Relaxed structures: P63/mmc Zr(10-11) on Fm-3m TiC(100)

3 cells of Zr(10-11) on 6 of TiC(100), with [2-1-1-3] along [011]; the film is strained by +2.2% and −3.3% in the plane and +0.7% along its normal. The learned potential PET-MAD placed the film on the substrate, for up to three pairs of terminations. DFT then relaxed up to 6 Å on each side of the interface, with the rest of the substrate held and the rest of the film rigid, and the same atoms of each slab alone.

The interface (C36Ti36Zr30), relaxed in r2SCAN+rVV10:
102
Lattice="-6.1178 0 0 -3.0589 -9.1767 0 0 0 38.4" pbc="T T F"
C -6.119 -6.118 7.657
C -3.06 -6.118 7.657
C -6.119 -3.059 7.657
C -3.06 -3.059 7.657
C -3.06 0 7.657
C -0.001 0 7.657
Ti -7.649 -7.647 7.758
Ti -4.59 -7.647 7.758
Ti -4.59 -4.588 7.758
Ti -1.531 -4.588 7.758
Ti -4.59 -1.529 7.758
Ti -1.531 -1.529 7.758
Ti -6.119 -9.175 9.847
Ti -3.06 -9.175 9.847
C -7.649 -7.648 9.831
C -4.59 -7.648 9.831
Ti -6.119 -6.116 9.847
Ti -3.06 -6.116 9.847
C -4.59 -4.589 9.831
C -1.531 -4.589 9.831
Ti -6.119 -3.057 9.847
Ti -3.06 -3.057 9.847
C -4.59 -1.53 9.831
C -1.531 -1.53 9.831
Ti -7.648 -7.645 11.991
Ti -4.589 -7.645 11.991
C -6.118 -6.119 11.984
C -3.059 -6.119 11.984
Ti -4.589 -4.586 11.991
Ti -1.531 -4.586 11.991
C -6.118 -3.06 11.984
C -3.059 -3.06 11.984
Ti -4.589 -1.527 11.991
Ti -1.53 -1.527 11.991
C -3.059 -0.001 11.984
C 0 -0.001 11.984
Ti -6.119 -6.124 14.132
Ti -3.063 -6.122 14.132
Ti -6.121 -3.051 14.132
Ti -3.067 -3.05 14.137
Ti -3.064 0.001 14.141
Ti -0.003 0.001 14.142
C -7.648 -7.645 14.156
C -4.592 -7.641 14.155
C -4.592 -4.586 14.168
C -1.533 -4.587 14.172
C -4.591 -1.532 14.155
C -1.534 -1.529 14.16
Ti -1.538 -4.583 16.25
C -6.12 -9.176 16.325
C -3.068 -9.175 16.318
Ti -4.589 -7.651 16.277
Ti -7.651 -7.645 16.279
C -6.122 -6.1 16.332
C -3.064 -6.106 16.329
Ti -4.594 -4.583 16.264
C -6.132 -3.066 16.33
C -3.069 -3.071 16.348
Ti -4.599 -1.525 16.283
Ti -1.545 -1.529 16.28
Ti -6.12 -9.174 18.377
Ti -3.065 -9.17 18.365
Ti -6.117 -6.141 18.372
Ti -3.076 -6.136 18.376
Ti -6.151 -3.026 18.377
Ti -3.102 -3.036 18.415
C -7.637 -7.642 18.514
C -4.587 -7.646 18.528
C -4.603 -1.522 18.505
C -1.548 -1.525 18.568
C -4.593 -4.594 18.765
C -1.538 -4.586 18.844
Zr -4.755 -1.424 20.748
Zr -4.365 -7.661 20.792
Zr -7.492 -7.416 20.752
Zr -5.846 -4.478 20.835
Zr -2.823 -4.715 20.94
Zr -1.608 -1.745 20.872
Zr -6.072 -9.047 23.104
Zr -3.957 -2.837 23.215
Zr -4.942 -5.911 23.265
Zr -6.097 -0.428 23.444
Zr -7.025 -3.553 23.544
Zr -8.034 -6.597 23.602
Zr -4.229 -7.755 25.626
Zr -3.209 -4.696 25.626
Zr -2.19 -1.637 25.626
Zr -7.324 -8.54 26.025
Zr -6.304 -5.481 26.025
Zr -5.285 -2.422 26.025
Zr -2.475 -6.602 28.075
Zr -1.455 -3.543 28.075
Zr -0.435 -0.484 28.075
Zr -5.498 -7.233 28.567
Zr -4.479 -4.174 28.567
Zr -3.459 -1.115 28.567
Zr -7.967 -8.402 30.456
Zr -6.947 -5.343 30.456
Zr -5.928 -2.284 30.456
Zr -4.819 -9.059 30.843
Zr -3.799 -6 30.843
Zr -2.78 -2.941 30.843

The strained slab of P63/mmc Zr(10-11) alone (Zr30), relaxed in r2SCAN+rVV10:
30
Lattice="-6.1178 0 0 -3.0589 -9.1767 0 0 0 24" pbc="T T F"
Zr -6.812 -7.09 6.956
Zr -5.792 -4.031 6.955
Zr -4.772 -0.973 6.955
Zr -3.692 -7.774 7.367
Zr -2.673 -4.715 7.367
Zr -1.652 -1.656 7.368
Zr -6.158 -8.961 9.286
Zr -5.138 -5.902 9.285
Zr -4.119 -2.843 9.285
Zr -8.174 -6.575 9.733
Zr -7.154 -3.516 9.733
Zr -6.134 -0.457 9.733
Zr -4.307 -7.706 11.803
Zr -3.287 -4.647 11.803
Zr -2.268 -1.588 11.803
Zr -7.402 -8.491 12.203
Zr -6.382 -5.432 12.203
Zr -5.363 -2.373 12.203
Zr -2.553 -6.553 14.253
Zr -1.533 -3.494 14.253
Zr -0.514 -0.435 14.253
Zr -5.577 -7.184 14.745
Zr -4.557 -4.125 14.745
Zr -3.537 -1.066 14.745
Zr -8.045 -8.353 16.634
Zr -7.025 -5.294 16.634
Zr -6.006 -2.235 16.634
Zr -4.897 -9.009 17.02
Zr -3.877 -5.951 17.02
Zr -2.858 -2.892 17.02
